Li2Mg3As2S (P4/mmm)

Li2Mg3As2S was built from Li2Mg3As2Se (P4/mmm; itself a randomly generated crystal) by replacing Se by S.

Method
PBE: plane-wave DFT (VASP), gave the structure
PET-OMAD-S: machine-learned potential, relaxed for itself

Computing times, on virtual CPUs of a shared server
Method | k-points | One run
PBE (VASP) | 9×9×4 | 80 s on 1 CPU
r2SCAN+D3(BJ) (VASP) | 9×9×4 | 2.5 min on 1 CPU
PET-OMAD-S | n/a | under 1 s on 1 CPU
One run is the wall time to compute the 8-atom cell from scratch, at fixed geometry with those k-points, plus any analysis of its bands, orbitals and charges, which differs between methods.

The density of states is a broadened average over interpolated bands, and can be 20% or more from the value at the Fermi level itself. The formation energy's elemental references include the S8 molecule.

Structure
{"space_group": "P4/mmm (No. 123)", "abc_angstrom": [3.86, 3.86, 9.739], "angles": [90, 90, 90], "sites": [["Li", "2f", 0, 0.5, 0], ["Mg", "1b", 0, 0, 0.5], ["Mg", "2h", 0.5, 0.5, 0.2485], ["As", "2g", 0, 0, 0.1953], ["S", "1d", 0.5, 0.5, 0.5]]}

Properties
Property | PBE | PET-OMAD-S
Formation energy (eV/atom) | −0.759 | −0.770
Volume per atom (Å³) | 18.13 | 17.71
Bulk modulus (GPa) | n/a | 54
Density of states at E_F (states/eV per atom) | 0.19 | n/a

It has no band gap in PBE, and the states at the Fermi level are mainly As p.

Stability
At 0 K, PET-OMAD-S finds no imaginary vibration in a supercell of 32 atoms.